Relaxed structures: Fm-3m CaTe(100) on Fm-3m BaTe(100)

5 cells of CaTe(100) on 4 of BaTe(100), with [031] along [011]; the film is strained by −1.3% and −1.3% in the plane and +0.7% along its normal. The learned potential PET-MAD placed the film on the substrate, for up to three pairs of terminations. DFT then relaxed up to 6 Å on each side of the interface, with the rest of the substrate held and the rest of the film rigid, and the same atoms of each slab alone.

The interface (24 Ba, 30 Ca and 54 Te atoms), relaxed in r2SCAN+rVV10:
108
Lattice="9.9285 0 0 0 9.9285 0 0 0 50.4" pbc="T T F"
Te 0.005 0.005 6.696
Te 4.969 0.005 6.696
Te 0.005 4.969 6.696
Te 4.969 4.969 6.696
Ba 2.488 2.485 6.775
Ba 7.453 2.485 6.775
Ba 2.488 7.449 6.775
Ba 7.453 7.449 6.775
Ba 0.006 0.006 10.177
Ba 4.971 0.006 10.177
Te 2.486 2.489 10.197
Te 7.45 2.489 10.197
Ba 0.006 4.97 10.177
Ba 4.971 4.97 10.177
Te 2.486 7.453 10.197
Te 7.45 7.453 10.197
Te 0 0 13.699
Te 4.964 0 13.699
Ba 2.482 2.482 13.699
Ba 7.446 2.482 13.699
Te 0 4.964 13.699
Te 4.964 4.964 13.699
Ba 2.482 7.446 13.699
Ba 7.446 7.446 13.699
Ba 0 0 17.209
Ba 4.964 0 17.209
Te 2.482 2.482 17.209
Te 7.446 2.482 17.209
Ba 0 4.964 17.209
Ba 4.964 4.964 17.209
Te 2.482 7.446 17.209
Te 7.446 7.446 17.209
Te 4.965 4.953 20.645
Ba 2.497 2.474 20.72
Ba 7.444 2.485 20.721
Te 0 4.952 20.722
Ba 2.485 7.423 20.716
Ba 7.435 7.434 20.717
Te 0.002 9.921 20.743
Te 4.966 9.919 20.721
Ba 4.957 4.948 24.09
Te 2.61 2.409 24.207
Te 7.493 2.588 24.209
Ba 9.917 4.948 24.22
Te 2.424 7.3 24.19
Te 7.322 7.479 24.192
Ba 0.012 9.916 24.157
Ba 4.972 9.909 24.217
Ca 7.792 3.75 27.64
Te 4.904 4.899 27.622
Te 6.822 0.803 27.667
Ca 3.755 2.011 27.651
Te 0.806 2.955 27.67
Ca 2.016 6.036 27.682
Te 8.994 6.816 27.679
Ca 6.038 7.786 27.672
Te 2.961 8.992 27.683
Ca 9.854 9.849 28.06
Ca 6.831 0.9 30.872
Te 3.876 1.946 30.863
Ca 0.902 2.948 30.871
Te 7.843 3.869 30.86
Ca 4.899 4.889 30.883
Te 1.95 5.907 30.87
Ca 8.887 6.824 30.876
Te 5.914 7.839 30.866
Ca 2.954 8.885 30.876
Te 9.855 9.852 31.012
Te 6.881 0.916 34.074
Ca 3.903 1.909 34.074
Te 0.924 2.902 34.074
Ca 7.874 3.895 34.074
Te 4.896 4.888 34.074
Ca 1.917 5.88 34.074
Te 8.867 6.873 34.074
Ca 5.889 7.866 34.074
Te 2.91 8.859 34.074
Ca 9.86 9.852 34.074
Ca 6.881 0.916 37.274
Te 3.903 1.909 37.274
Ca 0.924 2.902 37.274
Te 7.874 3.895 37.274
Ca 4.896 4.888 37.274
Te 1.917 5.88 37.274
Ca 8.867 6.873 37.274
Te 5.889 7.866 37.274
Ca 2.91 8.859 37.274
Te 9.86 9.852 37.274
Te 6.888 0.917 40.438
Te 0.93 2.903 40.438
Te 4.902 4.888 40.438
Te 8.873 6.874 40.438
Te 2.916 8.86 40.438
Ca 3.911 1.91 40.493
Ca 7.883 3.896 40.493
Ca 1.925 5.882 40.493
Ca 5.897 7.867 40.493
Ca 9.868 9.853 40.493
Ca 6.89 0.916 43.54
Ca 0.932 2.902 43.54
Ca 4.904 4.888 43.54
Ca 8.875 6.873 43.54
Ca 2.918 8.859 43.54
Te 3.911 1.909 43.715
Te 7.882 3.895 43.715
Te 1.925 5.88 43.715
Te 5.897 7.866 43.715
Te 9.868 9.852 43.715

The strained slab of Fm-3m CaTe(100) alone (30 Ca and 30 Te atoms), relaxed in r2SCAN+rVV10:
60
Lattice="9.9285 0 0 0 9.9285 0 0 0 30.24" pbc="T T F"
Te 6.882 0.908 7.08
Te 0.925 2.894 7.081
Te 4.895 4.879 7.08
Te 8.867 6.865 7.08
Te 2.91 8.85 7.08
Ca 3.903 1.9 7.255
Ca 7.875 3.886 7.255
Ca 1.917 5.872 7.255
Ca 5.889 7.858 7.255
Ca 9.861 9.843 7.257
Ca 6.881 0.907 10.296
Ca 0.924 2.892 10.296
Ca 4.895 4.878 10.296
Ca 8.867 6.864 10.296
Ca 2.909 8.85 10.296
Te 3.902 1.901 10.355
Te 7.873 3.886 10.354
Te 1.916 5.872 10.354
Te 5.887 7.857 10.354
Te 9.858 9.843 10.355
Te 6.877 0.908 13.519
Ca 3.898 1.901 13.519
Te 0.919 2.894 13.519
Ca 7.869 3.887 13.519
Te 4.891 4.88 13.519
Ca 1.912 5.873 13.519
Te 8.862 6.865 13.519
Ca 5.884 7.858 13.519
Te 2.905 8.851 13.519
Ca 9.855 9.844 13.519
Ca 6.877 0.908 16.72
Te 3.898 1.901 16.72
Ca 0.919 2.894 16.72
Te 7.869 3.887 16.72
Ca 4.891 4.88 16.72
Te 1.912 5.873 16.72
Ca 8.862 6.865 16.72
Te 5.884 7.858 16.72
Ca 2.905 8.851 16.72
Te 9.855 9.844 16.72
Te 6.883 0.909 19.884
Ca 3.906 1.903 19.938
Te 0.925 2.895 19.884
Ca 7.878 3.888 19.938
Te 4.897 4.881 19.884
Ca 1.921 5.874 19.938
Te 8.868 6.866 19.884
Ca 5.892 7.859 19.938
Te 2.911 8.852 19.884
Ca 9.863 9.845 19.938
Ca 6.885 0.908 22.986
Ca 0.927 2.894 22.986
Ca 4.899 4.88 22.986
Ca 8.87 6.865 22.986
Ca 2.913 8.851 22.986
Te 3.906 1.901 23.16
Te 7.877 3.887 23.16
Te 1.92 5.873 23.16
Te 5.892 7.858 23.16
Te 9.863 9.844 23.16
